Relaxed structures: Fm-3m NaF(100) on P21/c Ag2SiS3(001)

4 cells of NaF(100) on 1 of Ag2SiS3(001), with [01-1] along [100]; the film is strained by +2.8% and +2.5% in the plane and −0.7% along its normal. The learned potential PET-MAD placed the film on the substrate, for up to three pairs of terminations. DFT then relaxed up to 6 Å on each side of the interface, with the rest of the substrate held and the rest of the film rigid, and the same atoms of each slab alone.

The interface (16 Ag, 32 F, 32 Na, 24 S and 8 Si atoms), relaxed in r2SCAN+rVV10:
112
Lattice="6.5875 0 0 0 6.6115 0 0 0 53.76" pbc="T T F"
Ag 4.303 3.221 6.953
S 6.163 1.689 7.113
S 2.569 4.848 7.087
Ag 0.416 3.919 7.955
S 3.099 1.187 8.745
Si 5.276 1.073 8.911
Si 3.235 5.642 8.907
S 5.388 5.536 9.181
Ag 1.721 2.577 10.328
S 5.896 2.011 10.682
S 2.267 4.996 10.662
Ag 4.195 3.529 11.82
Ag 0.806 0.223 11.851
S 2.739 1.676 12.947
S 5.68 5.317 12.999
Ag 3.27 5.88 13.479
S 6.185 2.176 14.44
Si 1.756 2.28 14.699
Si 6.295 4.332 14.736
S 1.866 4.436 14.996
Ag 4.781 0.731 15.956
S 2.371 1.294 16.436
S 5.312 4.935 16.488
Ag 3.855 3.083 17.615
Ag 0.658 6.388 17.584
S 5.789 1.629 18.712
S 2.142 4.6 18.764
Ag 6.32 4.037 19.244
S 2.647 1.13 20.204
Si 4.806 1.026 20.463
Si 2.757 5.585 20.501
S 4.916 5.482 20.76
Ag 1.243 2.574 21.721
S 5.421 2.011 22.2
S 1.774 4.982 22.252
Ag 3.708 3.529 23.349
Ag 0.318 0.223 23.38
S 2.249 1.688 24.5
S 5.191 5.329 24.516
Ag 2.755 5.865 24.918
S 5.707 2.212 25.984
Si 1.274 2.304 26.262
Si 5.804 4.37 26.277
S 1.389 4.468 26.508
Ag 4.173 0.63 27.247
S 1.945 1.41 28.024
S 4.815 4.938 28.032
Ag 0.134 6.457 28.433
F 0.299 6.446 30.844
Na 1.969 1.543 30.928
Na 5.206 1.539 30.933
Na 5.215 4.749 30.93
Na 1.987 4.757 30.896
F 3.598 6.462 30.911
F 0.295 3.148 30.953
F 3.595 3.143 30.987
F 1.941 1.487 33.194
F 5.248 1.487 33.193
Na 3.592 3.148 33.216
Na 0.302 3.15 33.195
F 1.944 4.809 33.181
F 5.246 4.809 33.195
Na 0.302 6.45 33.178
Na 3.593 6.453 33.179
Na 1.947 1.494 35.462
Na 5.245 1.494 35.461
F 0.303 3.151 35.464
F 3.595 3.15 35.468
Na 1.947 4.806 35.459
Na 5.244 4.806 35.462
F 0.303 6.455 35.46
F 3.595 6.456 35.46
F 1.949 1.498 37.732
F 5.243 1.498 37.732
Na 0.302 3.151 37.732
Na 3.596 3.151 37.732
F 1.949 4.804 37.732
F 5.243 4.804 37.732
Na 0.302 6.457 37.732
Na 3.596 6.457 37.732
Na 1.949 1.498 39.988
Na 5.243 1.498 39.988
F 0.302 3.151 39.988
F 3.596 3.151 39.988
Na 1.949 4.804 39.988
Na 5.243 4.804 39.988
F 0.302 6.457 39.988
F 3.596 6.457 39.988
F 1.949 1.498 42.245
F 5.243 1.498 42.245
Na 0.302 3.151 42.245
Na 3.596 3.151 42.245
F 1.949 4.804 42.245
F 5.243 4.804 42.245
Na 0.302 6.457 42.245
Na 3.596 6.457 42.245
Na 1.956 1.501 44.519
Na 5.249 1.501 44.519
F 0.309 3.154 44.515
F 3.603 3.154 44.515
Na 1.956 4.807 44.519
Na 5.249 4.807 44.519
F 0.309 6.46 44.515
F 3.603 6.46 44.515
F 1.951 1.496 46.807
F 5.245 1.496 46.807
Na 0.303 3.148 46.775
Na 3.597 3.148 46.775
F 1.951 4.802 46.807
F 5.245 4.802 46.807
Na 0.303 6.454 46.775
Na 3.597 6.454 46.775

The strained slab of Fm-3m NaF(100) alone (32 F and 32 Na atoms), relaxed in r2SCAN+rVV10:
64
Lattice="6.5875 0 0 0 6.6115 0 0 0 30.24" pbc="T T F"
Na 1.947 1.496 7.198
Na 5.24 1.494 7.197
F 0.301 3.148 7.18
F 3.595 3.148 7.18
Na 1.947 4.801 7.197
Na 5.242 4.801 7.198
F 0.301 6.454 7.181
F 3.594 6.454 7.18
F 1.949 1.498 9.461
F 5.242 1.497 9.46
Na 0.298 3.149 9.457
Na 3.595 3.15 9.459
F 1.948 4.803 9.461
F 5.242 4.803 9.46
Na 0.302 6.455 9.456
Na 3.594 6.455 9.456
Na 1.951 1.498 11.73
Na 5.244 1.496 11.731
F 0.303 3.151 11.73
F 3.597 3.151 11.731
Na 1.95 4.803 11.731
Na 5.244 4.803 11.731
F 0.304 6.457 11.73
F 3.598 6.457 11.73
F 1.95 1.5 14.001
F 5.243 1.5 14.001
Na 0.303 3.153 14.001
Na 3.596 3.153 14.001
F 1.95 4.806 14.001
F 5.243 4.806 14.001
Na 0.303 6.459 14.001
Na 3.596 6.459 14.001
Na 1.95 1.5 16.258
Na 5.243 1.5 16.258
F 0.303 3.153 16.258
F 3.596 3.153 16.258
Na 1.95 4.806 16.258
Na 5.243 4.806 16.258
F 0.303 6.459 16.258
F 3.596 6.459 16.258
F 1.95 1.5 18.514
F 5.243 1.5 18.514
Na 0.303 3.153 18.514
Na 3.596 3.153 18.514
F 1.95 4.806 18.514
F 5.243 4.806 18.514
Na 0.303 6.459 18.514
Na 3.596 6.459 18.514
Na 1.956 1.503 20.788
Na 5.25 1.503 20.788
F 0.309 3.156 20.784
F 3.603 3.156 20.784
Na 1.956 4.809 20.788
Na 5.25 4.809 20.788
F 0.309 6.462 20.784
F 3.603 6.462 20.784
Na 0.303 3.15 23.044
Na 3.597 3.15 23.044
Na 0.303 6.456 23.044
Na 3.597 6.456 23.044
F 1.951 1.498 23.076
F 5.245 1.498 23.076
F 1.951 4.804 23.076
F 5.245 4.804 23.076

The interface (16 Ag, 32 F, 32 Na, 24 S and 8 Si atoms), relaxed in r2SCAN+rVV10:
112
Lattice="6.5875 0 0 0 6.6115 0 0 0 53.76" pbc="T T F"
S 6.018 1.668 7.029
Ag 1.052 6.537 6.952
S 2.569 4.672 7.172
Ag 0.326 3.821 7.96
S 3.085 1.165 8.734
Si 5.247 1.034 8.869
Si 3.2 5.605 8.939
S 5.347 5.491 9.182
Ag 1.731 2.574 10.324
S 5.893 2.005 10.619
S 2.252 4.991 10.713
Ag 0.806 0.223 11.842
Ag 4.195 3.529 11.811
S 2.739 1.676 12.938
S 5.68 5.317 12.99
Ag 3.27 5.88 13.47
S 6.185 2.176 14.431
Si 1.756 2.28 14.69
Si 6.295 4.332 14.727
S 1.866 4.436 14.987
Ag 4.781 0.731 15.947
S 2.371 1.294 16.427
S 5.312 4.935 16.479
Ag 3.855 3.083 17.606
Ag 0.658 6.388 17.575
S 5.789 1.629 18.703
S 2.142 4.6 18.755
Ag 6.32 4.037 19.235
S 2.647 1.13 20.195
Si 4.806 1.026 20.454
Si 2.757 5.585 20.492
S 4.916 5.482 20.751
Ag 1.243 2.574 21.712
S 5.421 2.011 22.191
S 1.774 4.982 22.243
Ag 3.708 3.529 23.34
Ag 0.318 0.223 23.371
S 2.255 1.69 24.481
S 5.191 5.324 24.518
Ag 2.758 5.865 24.909
S 5.715 2.206 25.976
Si 1.283 2.304 26.245
Si 5.807 4.363 26.277
S 1.389 4.471 26.499
Ag 4.17 0.638 27.244
S 1.861 1.297 27.988
S 4.933 5.022 28.053
Ag 3.366 3.204 28.429
F 3.354 3.365 30.842
F 3.371 0.068 30.91
Na 1.666 1.689 30.922
Na 5.055 1.681 30.932
Na 5.058 5.043 30.932
Na 1.674 5.061 30.895
F 0.066 0.065 30.985
F 0.072 3.363 30.952
Na 0.07 0.065 33.215
Na 3.362 0.066 33.178
F 1.724 1.723 33.193
F 5.002 1.726 33.192
Na 0.072 3.373 33.195
Na 3.359 3.372 33.177
F 1.725 5.021 33.181
F 5.002 5.018 33.195
F 0.069 0.068 35.468
F 3.362 0.068 35.46
Na 1.719 1.722 35.462
Na 5.006 1.723 35.461
F 0.07 3.375 35.463
F 3.362 3.375 35.46
Na 1.719 5.026 35.458
Na 5.005 5.025 35.462
Na 0.069 0.07 37.732
Na 3.363 0.07 37.732
F 1.716 1.723 37.732
F 5.01 1.723 37.732
Na 0.069 3.376 37.732
Na 3.363 3.376 37.732
F 1.716 5.028 37.732
F 5.01 5.028 37.732
F 0.069 0.07 39.988
F 3.363 0.07 39.988
Na 1.716 1.723 39.988
Na 5.01 1.723 39.988
F 0.069 3.376 39.988
F 3.363 3.376 39.988
Na 1.716 5.028 39.988
Na 5.01 5.028 39.988
Na 0.069 0.07 42.245
Na 3.363 0.07 42.245
F 1.716 1.723 42.245
F 5.01 1.723 42.245
Na 0.069 3.376 42.245
Na 3.363 3.376 42.245
F 1.716 5.028 42.245
F 5.01 5.028 42.245
F 0.076 0.073 44.515
F 3.37 0.073 44.515
Na 1.722 1.726 44.519
Na 5.016 1.726 44.519
F 0.076 3.379 44.515
F 3.37 3.379 44.515
Na 1.722 5.032 44.519
Na 5.016 5.032 44.519
Na 0.07 0.067 46.775
Na 3.363 0.067 46.775
F 1.718 1.721 46.806
F 5.012 1.721 46.806
Na 0.07 3.373 46.775
Na 3.363 3.373 46.775
F 1.718 5.027 46.806
F 5.012 5.027 46.806
